Relaxed structures: In0.75Ga0.25As/Al0.5625Ga0.4375As0.375Sb0.625 on In0.25Al0.75As(001)

Each layer is strained to the substrate's lattice, and an alloy is one quasirandom cell.

Bulk Al0.5625Ga0.4375As0.375Sb0.625, strained in its (001) plane (9 Al, 6 As, 7 Ga and 10 Sb atoms), relaxed in r2SCAN+rVV10:
32
Lattice="8.1614 0 0 0 8.1614 0 0 0 12.2664" pbc="T T T"
Al 0.018 4.085 0.515
Al 0.108 8.16 0.637
Ga 4.077 4.085 0.715
Al 3.945 8.16 0.846
Sb 6.157 0.003 2.24
Sb 2.001 4.083 2.246
Sb 6.173 4.079 2.223
As 1.973 8.154 2.254
Al 2.022 1.922 3.75
Ga 2.018 6.217 3.76
Al 6.128 2.047 3.867
Al 6.126 6.116 3.856
Sb 0.037 2.003 5.432
Sb 4.035 2.01 5.44
Sb 0.032 6.159 5.425
Sb 4.035 6.15 5.43
Ga 0.106 4.083 6.957
Ga 3.959 4.083 7.014
Al 0.006 0 7.093
Ga 4.069 8.16 7.105
As 2.018 0.001 8.497
As 6.145 0 8.487
As 1.999 4.081 8.487
Sb 6.145 4.083 8.473
Ga 1.97 2.042 9.891
Ga 1.97 6.121 9.89
Al 6.229 1.93 9.984
Al 6.23 6.234 9.983
As 0.047 2.004 11.434
As 0.046 6.161 11.431
Sb 4.059 6.158 11.449
Sb 4.055 2.006 11.453

A superlattice of the two layers (15 Al, 31 As, 14 Ga, 19 In and 17 Sb atoms), relaxed in r2SCAN:
96
Lattice="8.1614 0 0 0 8.1614 0 0 0 36.9746" pbc="T T T"
Ga 4.037 4.093 0.748
In 4.074 8.158 0.791
In 0.028 4.09 0.864
In 0.003 8.156 0.892
As 5.976 4.09 2.244
As 2.175 4.101 2.324
As 2.08 8.146 2.424
As 6.078 8.157 2.401
In 2.117 2.066 3.943
In 6.035 2.085 3.912
In 6.042 6.081 3.93
In 2.122 6.099 4.002
As 8.147 2.061 5.395
As 8.133 6.108 5.446
As 4.087 2.049 5.64
As 4.117 6.119 5.688
Ga 4.1 0.025 7.037
In 8.124 0.026 7.001
Ga 4.099 4.063 7.038
In 8.128 4.062 7.013
As 2.127 4.08 8.436
As 2.131 0.002 8.455
As 6.021 3.991 8.533
As 6.011 0.101 8.554
In 2.088 2.056 10.036
Ga 6.05 2.063 10.027
In 2.105 6.106 10.035
In 6.061 6.113 10.03
As 8.049 2.048 11.422
As 0 6.124 11.525
As 4.173 2.134 11.599
As 4.088 6.024 11.702
In 4.101 0.025 13.123
In 8.135 0.034 13.062
Ga 4.116 4.054 13.125
In 8.127 4.056 13.074
As 2.123 4.048 14.536
As 2.019 0.022 14.642
As 6.038 4.071 14.633
As 6.138 0.006 14.698
In 2.058 2.067 16.21
In 2.058 6.086 16.157
In 6.109 6.112 16.25
In 6.109 2.045 16.269
As 0.029 2.037 17.834
As 0.036 6.121 17.805
As 4.048 6.13 17.828
As 4.056 2.028 17.858
Al 0.022 4.088 19.151
Ga 4.066 4.088 19.181
Al 0.091 8.151 19.202
Al 3.988 8.151 19.222
Sb 6.125 4.081 20.745
As 2.04 8.149 20.695
Sb 6.12 8.158 20.736
Sb 2.045 4.084 20.783
Al 2.059 1.893 22.218
Ga 2.057 6.243 22.237
Al 6.106 6.121 22.349
Al 6.107 2.037 22.352
Sb 0.048 1.994 23.865
Sb 4.037 2.002 23.93
Sb 0.043 6.166 23.864
Sb 4.039 6.155 23.927
Ga 0.113 4.081 25.381
Al 0.011 0.001 25.53
Ga 3.955 4.08 25.482
Ga 4.077 8.16 25.579
As 2.015 0 26.93
As 1.988 4.08 26.925
Sb 6.158 4.081 26.906
As 6.159 8.16 26.923
Ga 1.968 2.037 28.311
Ga 1.97 6.124 28.311
Al 6.237 1.926 28.406
Al 6.239 6.235 28.404
As 0.051 1.991 29.843
As 0.051 6.171 29.841
Sb 4.057 2.001 29.854
Sb 4.062 6.16 29.852
Al 0.019 4.083 31.145
Al 0.112 8.16 31.32
Ga 4.082 4.082 31.368
Al 3.935 8.159 31.509
Sb 6.19 4.076 32.842
Sb 6.146 0.008 32.889
Sb 1.989 4.072 32.86
As 1.979 8.15 32.937
Al 2.022 1.949 34.395
Ga 2.015 6.175 34.395
Al 6.134 2.061 34.492
Al 6.128 6.103 34.468
Sb 0.03 2.026 36.047
Sb 4.046 2.109 36.04
Sb 0.017 6.138 36.028
Sb 4.046 6.061 36.019
